Relaxed point defects in SiCu2Te3 (Cc)

Each is one defect in a periodic cell, named by the atoms that it adds and removes. Nearby atoms may have rearranged, and its site needn't be the most stable one. Unless it was free, the lattice is the bulk crystal's, which may come from another functional.

One Te vacancy (Cu16Si8Te23, charge -2), relaxed in r2SCAN+rVV10:
47
Lattice="-5.968 -6.2662 6.7915 -5.968 6.2662 6.7915 -8.4149 -6.2662 -6.8515" pbc="T T T"
Si -9.556 -7.228 -3.357
Cu -9.507 -3.124 -3.435
Te -10.789 -5.137 -2.589
Te -7.152 -3.026 -2.557
Cu -10.856 -1.166 -0.071
Si -14.329 -11.451 0.008
Cu -7.24 -3.165 -0.028
Cu -14.302 -3.065 -0.049
Cu -3.648 -1.063 -0.021
Si -11.017 -5.725 0.142
Te -8.497 -5.209 0.793
Te -11.927 -3.317 0.787
Te -4.825 -3.143 0.831
Te -8.422 -1.07 0.821
Te -1.218 -1.054 0.867
Si -11.939 -7.292 3.022
Cu -8.458 -5.252 3.339
Cu -12.003 -3.161 3.326
Cu -4.757 1.129 3.324
Cu -15.613 -5.153 3.359
Cu -4.823 -3.155 3.359
Si -8.362 -1.058 3.447
Cu -12.056 1.121 3.361
Te -16.812 -3.038 4.135
Te -5.918 -0.996 4.113
Te -16.702 -7.31 4.156
Te -9.619 -7.307 4.228
Te -13.178 -5.239 4.25
Te -6.037 -5.191 4.243
Te -9.588 -3.127 4.214
Te -13.118 -1.04 4.178
Te -9.608 1.099 4.242
Te -5.975 3.154 4.251
Cu -16.502 -3.516 6.529
Cu -6.431 -1.024 6.54
Cu -9.5 -3.063 6.749
Cu -13.218 -0.961 6.737
Si -13.126 -5.16 6.838
Si -9.515 1.097 6.887
Te -17.907 -5.27 7.589
Te -10.698 -5.168 7.574
Te -14.323 -3.073 7.643
Te -10.795 -1.053 7.638
Te -7.087 1.111 7.636
Te -7.106 -3.112 7.666
Cu -14.348 -3.088 10.194
Si -10.698 -1.064 10.279

One Cu vacancy (Cu15Si8Te24, charge -1), relaxed in r2SCAN+rVV10:
47
Lattice="-5.968 -6.2662 6.7915 -5.968 6.2662 6.7915 -8.4149 -6.2662 -6.8515" pbc="T T T"
Cu -9.605 -3.164 -3.477
Si -9.579 -7.324 -3.396
Te -10.856 -5.202 -2.585
Te -7.209 -3.145 -2.603
Cu -10.763 -9.372 -0.063
Cu -7.181 -3.105 -0.059
Cu -10.898 -1.112 -0.094
Si -14.375 -11.476 0.046
Cu -3.57 -1.063 -0.012
Si -10.741 -5.167 0.063
Te -12.108 -3.203 0.706
Te -12.016 -7.331 0.806
Te -8.331 -5.214 0.781
Te -4.794 -3.138 0.823
Te -8.46 -1.082 0.819
Cu -15.63 -5.213 3.213
Cu -11.967 -3.168 3.237
Cu -8.435 -5.234 3.336
Cu -12.029 1.033 3.299
Si -11.931 -7.348 3.443
Cu -4.763 -3.166 3.368
Cu -4.907 1.112 3.372
Cu -8.304 3.087 3.381
Si -8.349 -1.087 3.463
Te -16.729 -7.312 4.124
Te -13.135 -1.082 4.146
Te -9.527 -7.351 4.201
Te -13.21 -5.203 4.205
Te -16.756 -3.132 4.185
Te -9.603 -3.149 4.19
Te -5.943 -1.066 4.197
Te -9.613 1.056 4.235
Te -6.014 -5.207 4.251
Te -5.967 3.193 4.375
Cu -9.556 -3.12 6.736
Cu -13.211 -1.06 6.697
Si -13.122 -5.209 6.849
Cu -6.061 -0.983 6.77
Si -9.497 1.065 6.885
Te -17.915 -5.21 7.536
Te -7.096 1.228 7.515
Te -10.709 -5.221 7.602
Te -14.339 -3.139 7.624
Te -7.171 -3.11 7.622
Te -10.799 -1.072 7.618
Te -7.109 5.108 7.642
Si -10.735 -1.107 10.254

One Si vacancy (Cu16Si7Te24, charge -4), loosely relaxed in r2SCAN+rVV10:
47
Lattice="-5.968 -6.2662 6.7915 -5.968 6.2662 6.7915 -8.4149 -6.2662 -6.8515" pbc="T T T"
Si -9.633 -7.416 -3.498
Te -10.827 -5.218 -2.605
Te -7.257 -3.156 -2.603
Cu -7.167 -3.116 -0.07
Cu -10.804 -0.927 -0.083
Si -10.814 -5.198 0.042
Cu -3.553 -1.066 0.003
Te -12.047 -7.409 0.789
Te -8.379 -5.202 0.768
Te -11.984 -3.058 0.751
Te -4.78 -3.132 0.824
Te -8.401 -1.079 0.823
Te -1.154 -0.865 0.868
Cu -15.617 -9.411 3.185
Cu -15.641 -5.218 3.297
Cu -8.345 -5.227 3.323
Cu -11.961 -3.133 3.302
Cu -12.033 1.037 3.262
Cu -4.856 1.061 3.341
Si -11.949 -7.383 3.431
Cu -4.82 -3.26 3.379
Cu -8.362 3.092 3.397
Si -8.336 -1.079 3.459
Te -16.768 -7.34 4.125
Te -13.195 -1.069 4.144
Te -9.54 -7.316 4.195
Te -13.192 -5.2 4.211
Te -16.806 -3.157 4.246
Te -9.566 -3.142 4.199
Te -5.931 -1.083 4.199
Te -9.646 1.056 4.246
Te -5.96 3.174 4.24
Te -6.02 -5.263 4.386
Cu -13.208 -1.021 6.683
Cu -16.704 -3.216 6.808
Cu -9.44 -3.039 6.778
Cu -6.125 -1.147 6.799
Cu -6.027 3.265 6.815
Si -13.085 -5.174 6.879
Si -9.48 1.082 6.88
Te -7.084 -3.338 7.535
Te -18.015 -5.203 7.554
Te -10.663 -5.164 7.562
Te -14.304 -3.102 7.631
Te -10.787 -1.055 7.57
Te -7.07 1.08 7.592
Si -10.783 -0.953 10.225

One Si vacancy (Cu16Si7Te24, charge -3, atomic moments summing to 0.8 μB), loosely relaxed in r2SCAN+rVV10:
47
Lattice="-5.968 -6.2662 6.7915 -5.968 6.2662 6.7915 -8.4149 -6.2662 -6.8515" pbc="T T T"
Si -9.624 -7.41 -3.486
Te -10.817 -5.213 -2.604
Te -7.268 -3.152 -2.611
Cu -7.18 -3.107 -0.072
Cu -10.841 -0.928 -0.09
Si -10.794 -5.193 0.04
Cu -3.547 -1.067 0.001
Te -12.055 -7.382 0.797
Te -8.359 -5.205 0.775
Te -11.99 -3.075 0.764
Te -4.794 -3.114 0.827
Te -8.427 -1.068 0.813
Te -1.148 -0.877 0.878
Cu -15.62 -9.405 3.157
Cu -15.65 -5.216 3.292
Cu -8.339 -5.227 3.327
Cu -11.942 -3.143 3.314
Cu -12.041 1.038 3.289
Cu -4.841 1.059 3.337
Si -11.941 -7.376 3.44
Cu -4.823 -3.253 3.376
Cu -8.345 3.093 3.383
Si -8.337 -1.078 3.455
Te -16.765 -7.344 4.123
Te -9.526 -7.323 4.196
Te -13.202 -5.195 4.204
Te -16.808 -3.154 4.234
Te -9.547 -3.153 4.216
Te -13.182 -1.079 4.155
Te -5.93 -1.076 4.195
Te -9.644 1.066 4.227
Te -5.954 3.161 4.243
Te -6.003 -5.259 4.388
Cu -13.209 -1.044 6.696
Cu -16.73 -3.205 6.794
Cu -9.426 -3.04 6.792
Cu -6.125 -1.14 6.794
Cu -6.031 3.253 6.818
Si -13.086 -5.18 6.866
Si -9.513 1.09 6.874
Te -7.04 -3.352 7.511
Te -18.014 -5.188 7.573
Te -10.659 -5.166 7.561
Te -14.33 -3.117 7.622
Te -10.786 -1.063 7.584
Te -7.101 1.078 7.583
Si -10.782 -0.962 10.234

One interstitial Te atom (Cu16Si8Te25, charge -2), loosely relaxed in r2SCAN+rVV10:
49
Lattice="-5.968 -6.2662 6.7915 -5.968 6.2662 6.7915 -8.4149 -6.2662 -6.8515" pbc="T T T"
Cu -9.708 -3.122 -3.365
Si -9.579 -7.347 -3.336
Te -10.986 -5.207 -2.7
Te -7.275 -3.062 -2.589
Si -10.981 -5.11 -0.098
Cu -7.212 -2.961 -0.056
Cu -10.831 -9.328 -0.04
Cu -10.762 -1.031 0.018
Cu -3.714 -0.972 -0.027
Cu -14.507 -3.09 0.084
Si -14.219 -11.395 0.402
Te -8.562 -5.128 0.381
Te -12.077 -7.295 0.823
Te -12.086 -3.054 0.797
Te -4.834 -3.06 0.854
Te -1.297 -1.004 0.94
Te -8.414 -1.011 0.997
Cu -8.118 -5.637 2.871
Cu -11.871 -3.246 3.319
Si -11.975 -7.29 3.432
Cu -15.725 -5.153 3.425
Cu -4.935 -3.148 3.424
Cu -5.019 1.007 3.387
Cu -11.972 1.155 3.464
Te -9.384 -3.542 3.78
Te -13.067 -1.075 4.055
Si -8.63 -1.085 4.122
Te -9.53 1.385 4.11
Te -9.549 -7.27 4.191
Te -13.272 -5.172 4.199
Te -16.892 -3.068 4.228
Te -16.779 -7.285 4.274
Te -6.086 -1.071 4.346
Te -6.037 3.088 4.425
Te -6.006 -5.155 4.748
Cu -9.224 -3.801 6.315
Te -10.025 -1.332 6.286
Cu -13.358 -1.065 6.542
Si -9.573 1.14 6.741
Si -13.235 -5.254 6.824
Cu -6.089 -1.007 6.888
Te -14.389 -3.111 7.505
Te -10.859 -5.167 7.644
Te -17.764 -5.171 7.736
Te -7.23 1.093 7.737
Te -7.219 -3.132 7.757
Te -11.857 -0.281 8.586
Cu -14.195 -2.949 10.004
Si -10.826 -1.033 10.692

Te in place of one Cu atom (Cu15Si8Te25, charge +1), loosely relaxed in r2SCAN+rVV10:
48
Lattice="-5.968 -6.2662 6.7915 -5.968 6.2662 6.7915 -8.4149 -6.2662 -6.8515" pbc="T T T"
Si -9.506 -7.335 -3.339
Cu -9.506 -3.169 -3.229
Te -7.097 -3.128 -2.557
Te -10.798 -5.23 -2.485
Cu -14.33 -3.091 -0.101
Cu -10.958 -1.015 -0.131
Si -14.337 -11.524 0.04
Cu -10.814 -9.265 0
Cu -7.23 -3.059 -0.032
Cu -3.638 -1.061 -0.008
Si -10.715 -5.211 0.141
Te -8.568 -1.066 0.746
Te -8.301 -5.194 0.795
Te -11.975 -3.129 0.805
Te -4.83 -3.137 0.802
Te -1.234 -1.11 0.882
Te -12.023 -7.251 0.956
Cu -8.393 -5.238 3.325
Cu -4.65 -3.287 3.315
Cu -11.93 -3.165 3.331
Cu -11.983 1.047 3.308
Cu -4.689 1.212 3.255
Cu -8.328 3.104 3.346
Cu -15.554 -5.199 3.441
Si -8.338 -1.078 3.379
Si -11.812 -7.33 3.519
Te -5.816 -1.03 3.553
Te -16.711 -7.319 4.146
Te -13.135 -5.203 4.25
Te -9.539 -3.155 4.17
Te -16.728 -3.117 4.242
Te -13.068 -1.064 4.171
Te -9.566 1.071 4.207
Te -5.951 3.143 4.226
Te -9.424 -7.336 4.254
Te -5.996 -5.198 4.255
Te -6.753 -1.179 6.245
Cu -9.644 -3.085 6.673
Cu -13.236 -1.052 6.702
Si -9.595 1.079 6.826
Si -13.199 -5.211 6.863
Te -10.763 -5.185 7.499
Te -17.915 -5.143 7.556
Te -14.38 -3.115 7.615
Te -10.833 -1.07 7.624
Te -7.212 1.225 7.729
Te -7.44 -3.515 7.924
Si -10.691 -1.064 10.247

Cu in place of one Te atom (Cu17Si8Te23, charge +1), relaxed in r2SCAN+rVV10:
48
Lattice="-5.968 -6.2662 6.7915 -5.968 6.2662 6.7915 -8.4149 -6.2662 -6.8515" pbc="T T T"
Si -9.589 -7.328 -3.372
Te -7.189 -3.177 -2.679
Te -10.84 -5.169 -2.585
Cu -10.758 -9.316 -0.081
Cu -7.191 -3.096 -0.108
Cu -3.618 -1.026 -0.083
Si -10.748 -5.184 0.037
Cu -10.838 -1.09 -0.046
Si -14.008 -11.472 0.134
Te -8.312 -5.208 0.749
Te -12.083 -7.313 0.817
Te -12.039 -3.155 0.835
Te -4.811 -3.077 0.813
Te -8.453 -1.048 0.82
Te -1.189 -0.996 0.861
Cu -11.994 1.046 3.2
Cu -15.573 -9.366 3.313
Cu -15.662 -5.219 3.287
Cu -8.408 -5.212 3.298
Cu -4.814 -3.18 3.35
Cu -4.842 1.043 3.346
Si -11.92 -7.342 3.435
Cu -11.968 -3.199 3.372
Cu -8.331 3.103 3.352
Si -8.352 -1.081 3.466
Te -13.105 -1.043 4.08
Te -16.783 -7.284 4.219
Te -9.507 -7.326 4.158
Te -13.242 -5.223 4.202
Te -16.814 -3.155 4.187
Te -9.571 -3.159 4.202
Te -5.946 -1.067 4.201
Te -9.642 1.077 4.159
Te -6.018 -5.195 4.311
Te -5.98 3.114 4.26
Cu -9.519 -3.12 6.738
Cu -13.241 -1.089 6.658
Si -13.12 -5.206 6.83
Cu -6.091 -1.071 6.758
Si -9.604 1.084 6.85
Cu -6.013 3.161 6.806
Cu -17.788 -5.176 7.563
Te -10.704 -5.197 7.587
Te -14.394 -3.171 7.607
Te -7.108 -3.221 7.622
Te -10.818 -1.103 7.624
Te -7.191 1.055 7.588
Si -10.77 -1.059 10.276

Cu in place of one Te atom (Cu17Si8Te23, charge -1), relaxed in r2SCAN+rVV10:
48
Lattice="-5.968 -6.2662 6.7915 -5.968 6.2662 6.7915 -8.4149 -6.2662 -6.8515" pbc="T T T"
Si -9.582 -7.252 -3.363
Te -10.826 -5.106 -2.665
Te -7.239 -3.159 -2.462
Cu -14.323 -3.019 -0.059
Cu -10.84 -1.034 -0.056
Cu -3.711 -1.038 -0.059
Si -14.352 -11.417 0.044
Cu -10.809 -9.313 -0.016
Si -10.979 -5.443 -0.027
Cu -7.246 -3.157 0.058
Te -8.505 -5.232 0.782
Te -11.935 -3.177 0.765
Cu -12.037 -7.213 0.912
Te -4.81 -3.14 0.861
Te -8.417 -1.046 0.867
Te -1.273 -1.029 0.851
Si -12.027 -7.52 3.167
Cu -15.517 -9.342 3.323
Cu -8.499 -5.264 3.33
Cu -11.974 -3.212 3.305
Cu -4.826 1.114 3.302
Cu -15.641 -5.103 3.39
Cu -4.814 -3.165 3.391
Cu -12.058 1.072 3.358
Si -8.33 -1.041 3.498
Te -13.126 -1.094 4.145
Te -16.724 -7.267 4.173
Te -9.663 -7.342 4.181
Te -13.185 -5.281 4.191
Te -9.571 -3.115 4.218
Te -5.885 -1.003 4.19
Te -5.991 3.162 4.246
Te -6.076 -5.195 4.263
Te -16.837 -3.014 4.257
Te -9.608 1.105 4.257
Cu -13.213 -0.969 6.703
Cu -6.008 -0.954 6.722
Si -13.15 -5.158 6.816
Cu -9.494 -3.045 6.753
Si -9.491 1.095 6.901
Te -17.916 -5.152 7.583
Te -10.724 -5.138 7.56
Te -14.366 -3.057 7.6
Te -7.08 -3.022 7.641
Te -10.799 -1.041 7.639
Te -7.049 1.143 7.675
Cu -14.347 -3.093 10.153
Si -10.721 -1.048 10.285

Cu in place of one Te atom (Cu17Si8Te23, charge -3), loosely relaxed in r2SCAN+rVV10:
48
Lattice="-5.968 -6.2662 6.7915 -5.968 6.2662 6.7915 -8.4149 -6.2662 -6.8515" pbc="T T T"
Si -9.61 -7.3 -3.353
Te -10.802 -5.137 -2.608
Te -7.199 -3.089 -2.513
Cu -13.296 -8.599 -0.628
Cu -11.02 -9.243 -0.153
Cu -10.851 -1.055 -0.133
Cu -14.4 -3.128 -0.023
Cu -7.252 -3.104 0.015
Cu -3.76 -1.037 0.044
Si -14.369 -11.467 0.085
Si -11.012 -5.45 0.121
Te -8.503 -5.161 0.808
Te -11.972 -3.127 0.753
Te -8.449 -0.998 0.827
Cu -11.922 -7.307 0.925
Te -4.855 -3.151 0.938
Te -1.297 -1.085 0.884
Cu -15.537 -5.253 3.147
Si -11.988 -7.366 3.152
Cu -15.488 -9.397 3.262
Cu -12.004 -3.153 3.303
Cu -12.088 1.082 3.312
Cu -4.782 1.149 3.329
Cu -8.491 -5.255 3.357
Cu -4.783 -3.135 3.528
Si -8.325 -1.021 3.463
Te -16.721 -7.307 4.103
Te -16.696 -3.197 4.09
Te -13.183 -5.236 4.247
Te -9.582 -3.088 4.192
Te -13.16 -1.053 4.188
Te -5.907 -0.954 4.211
Te -6.024 3.174 4.248
Te -9.66 -7.306 4.276
Te -6.069 -5.209 4.29
Te -9.648 1.117 4.251
Cu -9.464 -3.027 6.737
Cu -13.295 -0.982 6.764
Si -13.225 -5.017 6.856
Si -9.491 1.121 6.903
Te -17.91 -5.219 7.538
Te -7.047 0.891 7.458
Te -10.738 -5.067 7.578
Te -14.614 -2.991 7.629
Te -7.034 -3.003 7.561
Te -10.833 -1.036 7.615
Cu -14.392 -3.068 10.168
Si -10.735 -1.058 10.259

Cu in place of one Te atom (Cu17Si8Te23, charge -2, atomic moments summing to 0.7 μB), relaxed in r2SCAN+rVV10:
48
Lattice="-5.968 -6.2662 6.7915 -5.968 6.2662 6.7915 -8.4149 -6.2662 -6.8515" pbc="T T T"
Si -9.608 -7.279 -3.354
Te -10.807 -5.12 -2.622
Te -7.211 -3.112 -2.515
Cu -13.283 -8.619 -0.628
Cu -11.008 -9.267 -0.086
Cu -10.84 -1.052 -0.119
Cu -14.402 -3.124 -0.036
Cu -7.242 -3.113 0.015
Cu -3.752 -1.026 0.013
Si -14.387 -11.462 0.072
Si -11.006 -5.404 0.1
Te -8.502 -5.169 0.791
Te -11.982 -3.113 0.763
Te -8.44 -1.022 0.848
Cu -11.935 -7.27 0.906
Te -4.845 -3.134 0.917
Te -1.302 -1.086 0.876
Cu -15.491 -9.389 3.248
Si -11.975 -7.425 3.15
Cu -15.578 -5.202 3.206
Cu -8.494 -5.233 3.335
Cu -12.012 -3.153 3.305
Cu -12.079 1.076 3.324
Cu -4.787 1.143 3.326
Cu -4.81 -3.139 3.498
Si -8.323 -1.029 3.493
Te -16.713 -7.301 4.119
Te -16.749 -3.146 4.146
Te -9.649 -7.299 4.246
Te -13.18 -5.255 4.204
Te -9.594 -3.091 4.202
Te -13.159 -1.057 4.186
Te -5.89 -0.954 4.227
Te -6.02 3.17 4.24
Te -6.079 -5.214 4.277
Te -9.635 1.117 4.252
Cu -9.481 -3.028 6.744
Si -13.199 -5.086 6.835
Cu -13.287 -0.986 6.755
Si -9.493 1.119 6.909
Te -7.055 0.926 7.511
Te -17.93 -5.225 7.554
Te -10.74 -5.082 7.577
Te -14.544 -3.038 7.602
Te -7.038 -2.992 7.551
Te -10.832 -1.034 7.628
Cu -14.388 -3.064 10.153
Si -10.727 -1.057 10.265

Cu in place of one Si atom (Cu17Si7Te24, charge -3), relaxed in r2SCAN+rVV10:
48
Lattice="-5.968 -6.2662 6.7915 -5.968 6.2662 6.7915 -8.4149 -6.2662 -6.8515" pbc="T T T"
Si -9.623 -7.389 -3.477
Te -10.835 -5.206 -2.619
Te -7.254 -3.149 -2.604
Cu -7.181 -3.119 -0.074
Cu -10.8 -0.987 -0.051
Cu -14.312 -11.502 0.005
Si -10.81 -5.202 0.023
Cu -3.636 -1.063 -0.039
Te -12.037 -7.395 0.788
Te -8.395 -5.195 0.76
Te -11.987 -3.088 0.767
Te -4.795 -3.145 0.802
Te -8.39 -1.079 0.837
Te -1.233 -1.003 0.846
Cu -15.619 -9.386 3.265
Cu -15.649 -5.215 3.306
Cu -8.398 -5.228 3.31
Cu -4.781 -3.223 3.343
Cu -11.972 -3.149 3.314
Cu -12.021 1.047 3.314
Cu -4.855 1.058 3.329
Si -11.952 -7.373 3.431
Cu -8.354 3.083 3.39
Si -8.323 -1.087 3.471
Te -13.185 -1.067 4.133
Te -16.779 -7.315 4.169
Te -9.54 -7.329 4.178
Te -13.206 -5.208 4.213
Te -16.797 -3.143 4.229
Te -9.575 -3.144 4.198
Te -5.912 -1.085 4.197
Te -5.959 3.163 4.244
Te -6.032 -5.222 4.285
Te -9.619 1.048 4.262
Cu -13.232 -1.014 6.673
Cu -16.682 -3.157 6.771
Cu -9.507 -3.05 6.756
Cu -6.068 -1.105 6.766
Cu -5.989 3.197 6.802
Si -13.091 -5.182 6.87
Si -9.486 1.071 6.886
Te -17.895 -5.193 7.595
Te -10.676 -5.17 7.559
Te -7.16 -3.195 7.611
Te -14.295 -3.107 7.629
Te -10.814 -1.051 7.584
Te -7.084 1.06 7.61
Si -10.77 -0.98 10.238

Cu in place of one Si atom (Cu17Si7Te24, charge -2, atomic moments summing to 0.8 μB), relaxed in r2SCAN+rVV10:
48
Lattice="-5.968 -6.2662 6.7915 -5.968 6.2662 6.7915 -8.4149 -6.2662 -6.8515" pbc="T T T"
Si -9.617 -7.382 -3.461
Te -10.832 -5.201 -2.607
Te -7.254 -3.163 -2.621
Cu -7.185 -3.131 -0.081
Cu -10.797 -0.99 -0.055
Cu -14.339 -11.487 0.004
Si -10.804 -5.198 0.039
Cu -3.633 -1.063 -0.041
Te -12.034 -7.395 0.793
Te -8.38 -5.203 0.77
Te -11.989 -3.084 0.777
Te -4.804 -3.132 0.801
Te -8.388 -1.086 0.827
Te -1.233 -1.006 0.857
Cu -15.622 -9.381 3.266
Cu -15.652 -5.212 3.299
Cu -8.392 -5.226 3.319
Cu -11.96 -3.159 3.322
Cu -4.779 -3.212 3.339
Cu -12.026 1.036 3.303
Cu -4.846 1.055 3.329
Si -11.947 -7.37 3.435
Cu -8.346 3.087 3.376
Si -8.326 -1.084 3.467
Te -13.173 -1.075 4.139
Te -16.772 -7.313 4.167
Te -9.53 -7.332 4.181
Te -13.213 -5.205 4.212
Te -9.563 -3.152 4.212
Te -16.797 -3.143 4.222
Te -5.913 -1.08 4.2
Te -9.625 1.059 4.239
Te -5.958 3.15 4.247
Te -6.02 -5.205 4.288
Cu -13.226 -1.027 6.678
Cu -16.695 -3.173 6.762
Cu -9.517 -3.048 6.764
Cu -6.058 -1.094 6.767
Cu -5.99 3.197 6.802
Si -13.094 -5.184 6.865
Si -9.503 1.077 6.878
Te -17.911 -5.203 7.575
Te -10.675 -5.174 7.562
Te -7.157 -3.178 7.603
Te -14.309 -3.109 7.618
Te -10.815 -1.051 7.604
Te -7.098 1.066 7.602
Si -10.771 -0.987 10.254

Si in place of one Cu atom (Cu15Si9Te24, charge +3), relaxed in r2SCAN+rVV10:
48
Lattice="-5.968 -6.2662 6.7915 -5.968 6.2662 6.7915 -8.4149 -6.2662 -6.8515" pbc="T T T"
Cu -9.571 -3.194 -3.475
Si -9.539 -7.397 -3.268
Te -10.819 -5.222 -2.605
Te -7.212 -3.139 -2.581
Si -14.273 -11.399 -0.063
Cu -7.186 -3.096 -0.058
Cu -10.838 -0.998 -0.147
Cu -3.661 -1.046 -0.073
Cu -10.729 -9.349 -0.036
Si -10.758 -5.305 0.001
Te -12.06 -7.368 0.84
Te -8.375 -5.174 0.774
Te -11.93 -3.094 0.798
Te -4.814 -3.093 0.84
Te -8.441 -1.072 0.819
Te -1.25 -1.007 0.836
Cu -15.588 -5.178 3.34
Cu -8.471 -5.206 3.309
Cu -12.013 -3.154 3.338
Cu -4.802 0.959 3.348
Cu -12.065 1.064 3.296
Cu -4.75 -3.161 3.361
Si -8.366 -1.084 3.446
Cu -8.413 3.095 3.39
Si -11.938 -7.355 3.474
Te -16.67 -7.336 4.104
Te -9.532 -7.312 4.183
Te -13.188 -5.213 4.245
Te -6.044 -5.17 4.189
Te -16.782 -3.153 4.222
Te -9.621 -3.139 4.179
Te -13.107 -1.051 4.187
Te -5.962 -1.101 4.204
Te -9.651 1.054 4.216
Te -5.977 3.068 4.157
Cu -9.577 -3.104 6.704
Cu -6.051 -1.111 6.742
Cu -13.231 -1.026 6.732
Si -5.919 3.128 6.721
Si -9.611 1.12 6.823
Si -13.128 -5.187 6.873
Te -17.878 -5.177 7.55
Te -10.71 -5.189 7.605
Te -7.219 -3.192 7.639
Te -14.327 -3.108 7.647
Te -10.802 -1.076 7.62
Te -7.135 1.017 7.632
Si -10.663 -0.991 10.25

Si in place of one Cu atom (Cu15Si9Te24, charge +2, atomic moments summing to 0.6 μB), relaxed in r2SCAN+rVV10:
48
Lattice="-5.968 -6.2662 6.7915 -5.968 6.2662 6.7915 -8.4149 -6.2662 -6.8515" pbc="T T T"
Cu -9.581 -3.172 -3.479
Si -9.566 -7.358 -3.262
Te -10.809 -5.204 -2.559
Te -7.214 -3.146 -2.588
Cu -7.186 -3.103 -0.065
Cu -3.785 -1.069 -0.111
Cu -10.84 -1.029 -0.143
Si -14.332 -11.413 0.028
Cu -10.776 -9.379 -0.045
Si -10.687 -5.303 0.037
Te -12.039 -7.361 0.828
Te -8.302 -5.209 0.794
Te -11.879 -3.158 0.781
Te -8.438 -1.072 0.81
Te -4.827 -3.132 0.859
Te -1.447 -0.853 0.992
Cu -15.586 -5.168 3.302
Cu -8.449 -5.223 3.329
Cu -11.984 -3.163 3.323
Cu -4.77 0.933 3.315
Cu -12.059 1.048 3.309
Cu -4.774 -3.2 3.388
Si -8.355 -1.09 3.441
Cu -8.385 3.075 3.369
Si -11.938 -7.364 3.457
Te -16.674 -7.312 4.108
Te -5.939 3.047 4.08
Te -9.526 -7.341 4.17
Te -13.186 -5.212 4.221
Te -16.786 -3.149 4.216
Te -9.601 -3.146 4.193
Te -13.116 -1.074 4.177
Te -5.948 -1.103 4.188
Te -9.639 1.049 4.215
Te -6.044 -5.213 4.259
Cu -9.56 -3.114 6.726
Cu -13.2 -1.06 6.726
Cu -6.016 -1.051 6.725
Si -5.909 3.275 6.694
Si -9.573 1.112 6.823
Si -13.16 -5.174 6.852
Te -17.905 -5.218 7.562
Te -10.748 -5.19 7.571
Te -14.369 -3.111 7.626
Te -7.191 -3.109 7.633
Te -10.776 -1.073 7.621
Te -7.108 1.081 7.59
Si -10.668 -1.017 10.247

One interstitial Cu atom (Cu33Si16Te48, charge +1), relaxed in r2SCAN+rVV10:
97
Lattice="-14.3829 0 -0.06 4.7445 0 -13.6129 -7.1915 -12.5324 -0.03" pbc="T T T"
Si -9.589 -11.468 -13.585
Si -5.999 -5.206 -13.569
Si -2.399 -11.462 -13.549
Si 1.199 -5.21 -13.533
Te -14.372 -11.473 -12.881
Te -7.171 -11.469 -12.877
Te -10.769 -5.204 -12.882
Te -3.582 -5.205 -12.859
Te -10.845 -9.428 -12.833
Te -3.656 -9.426 -12.796
Te -7.291 -7.319 -12.798
Te -0.1 -7.325 -12.777
Te -7.245 -3.16 -12.812
Te -3.699 -1.048 -12.781
Te -0.055 -3.174 -12.745
Te 3.496 -1.043 -12.749
Cu -14.495 -11.473 -10.34
Cu -7.274 -11.42 -10.339
Cu -10.812 -9.466 -10.298
Cu -3.614 -9.45 -10.264
Cu -10.868 -5.237 -10.344
Cu -3.734 -5.211 -10.327
Cu -7.214 -3.193 -10.279
Si -14.354 -7.36 -10.222
Si -7.181 -7.331 -10.176
Cu -0.039 -3.211 -10.174
Si -3.618 -1.064 -10.164
Si -10.761 -1.028 -10.193
Te -11.956 -7.345 -9.471
Te -11.987 -3.118 -9.453
Te -8.36 -1.077 -9.45
Te -1.179 -1.023 -9.459
Te -12.086 -11.486 -9.408
Te -4.882 -11.475 -9.378
Te -15.622 -9.376 -9.436
Te -8.439 -9.364 -9.412
Te -4.773 -7.342 -9.436
Te -1.326 -5.272 -9.363
Te -8.47 -5.223 -9.391
Te -4.835 -3.118 -9.4
Cu -0.027 -3.131 -7.619
Cu -8.412 -9.361 -6.881
Cu -15.59 -9.349 -6.906
Cu -12.059 -7.341 -6.931
Cu -4.894 -7.327 -6.894
Cu -12.01 -3.076 -6.902
Cu -4.818 -3.073 -6.871
Cu -8.482 -1.071 -6.908
Cu -1.26 -1.068 -6.892
Si -11.967 -11.478 -6.783
Si -4.743 -11.43 -6.758
Si -8.365 -5.208 -6.766
Si -1.198 -5.248 -6.733
Te -16.727 -11.463 -6.072
Te -13.158 -5.218 -6.053
Te -9.553 -11.485 -6.043
Te -13.204 -9.426 -6.019
Te -6.028 -9.418 -5.99
Te -9.656 -7.318 -5.987
Te -5.955 -5.189 -6.024
Te -9.624 -3.166 -6.002
Te -2.433 -3.185 -5.972
Te -6.076 -1.045 -5.965
Te -2.503 -7.348 -5.938
Te 1.158 -0.999 -5.895
Cu -16.853 -11.466 -3.525
Cu -9.663 -11.479 -3.496
Cu -13.18 -9.458 -3.483
Cu -5.988 -9.456 -3.455
Cu -13.26 -5.197 -3.497
Cu -6.074 -5.203 -3.478
Cu -9.58 -3.193 -3.466
Si -16.749 -7.338 -3.378
Si -9.548 -7.332 -3.359
Cu -2.387 -3.19 -3.424
Si -13.137 -1.057 -3.319
Si -5.958 -1.066 -3.337
Te -14.33 -7.337 -2.669
Te -14.444 -11.487 -2.597
Te -7.254 -11.483 -2.558
Te -17.997 -9.38 -2.628
Te -10.798 -9.377 -2.614
Te -7.138 -7.342 -2.632
Te -10.844 -5.224 -2.582
Te -3.662 -5.225 -2.552
Te -14.394 -3.107 -2.609
Te -7.203 -3.11 -2.576
Te -10.719 -1.072 -2.639
Te -3.547 -1.078 -2.61
Cu -17.976 -9.362 -0.101
Cu -10.779 -9.346 -0.086
Cu -14.439 -7.34 -0.12
Cu -7.251 -7.344 -0.087
Cu -14.375 -3.08 -0.078
Cu -10.846 -1.069 -0.098
Cu -3.658 -1.091 -0.065
Cu -7.172 -3.082 -0.039
